Relaxed point defects in Lu2W3O12 (Pbcn)

Each is one defect in a periodic cell, named by the atoms that it adds and removes. Nearby atoms may have rearranged, and its site needn't be the most stable one. Unless it was free, the lattice is the bulk crystal's, which may come from another functional.

One interstitial C atom (CLu8O48W12), relaxed in r2SCAN with the lattice free:
69
Lattice="0.09 9.9208 0.0003 0.0176 -0.0012 10.0755 13.8977 10.0474 10.0978" pbc="T T T"
O 1.281 10.69 1.64
O 2.284 3.562 2.111
O 0.887 8.66 3.675
W 2.016 3.905 3.836
W 4.948 8.868 3.823
O 1.951 5.661 4.092
O 5.061 10.608 4.158
O 0.481 3.181 4.331
O 3.299 3.198 4.831
O 3.643 8.155 4.79
Lu 1.659 7.441 5.328
Lu 5.374 12.398 5.408
O 7.423 11.795 5.666
O 7.754 6.148 6.371
O 1.261 9.14 6.682
O 5.712 4.143 6.831
O 2.298 6.311 7.119
O 4.703 11.282 7.178
W 0.027 0.269 7.538
W 6.958 5.142 7.598
C 9.974 10.99 7.632
O 8.251 14.005 8.382
O 0.912 1.277 8.701
O 6.195 6.18 8.817
O 10.275 11.21 8.763
W 2.037 6.024 8.852
W 5.047 10.989 8.892
O 1.94 4.279 9.167
O 5.066 9.238 9.175
O 0.512 6.784 9.332
O 6.647 11.658 9.287
O 3.362 6.734 9.799
Lu 12.334 17.544 9.75
O 3.786 11.745 9.889
Lu 8.613 12.466 9.898
O 10.226 8.273 10.286
Lu 1.651 2.475 10.383
Lu 5.326 7.449 10.4
O 10.517 13.348 10.519
O 7.392 8.128 10.825
O 13.43 13.19 10.771
O 12.08 15.746 10.968
O 8.781 10.647 11.111
W 8.915 8.886 11.315
W 11.955 14.014 11.323
O 7.677 13.578 11.443
O 13.097 18.74 11.416
O 5.68 5.809 11.829
O 4.669 8.607 12.165
W 6.93 14.662 12.639
W 13.974 19.745 12.585
O 9.231 8.508 13.02
O 11.79 13.801 13.073
O 12.736 10.892 13.414
O 8.198 15.634 13.405
O 6.082 13.709 13.859
O 6.49 8.078 14.336
Lu 8.536 7.371 14.791
Lu 12.316 12.554 14.808
O 10.268 11.911 15.089
O 10.642 16.69 15.335
O 13.493 16.79 15.819
O 8.744 9.208 15.936
W 9.026 10.971 15.976
O 12.057 14.29 16.129
W 11.966 16.051 16.33
O 13.062 11.341 16.471
O 11.682 16.433 18.041
O 12.749 9.3 18.488
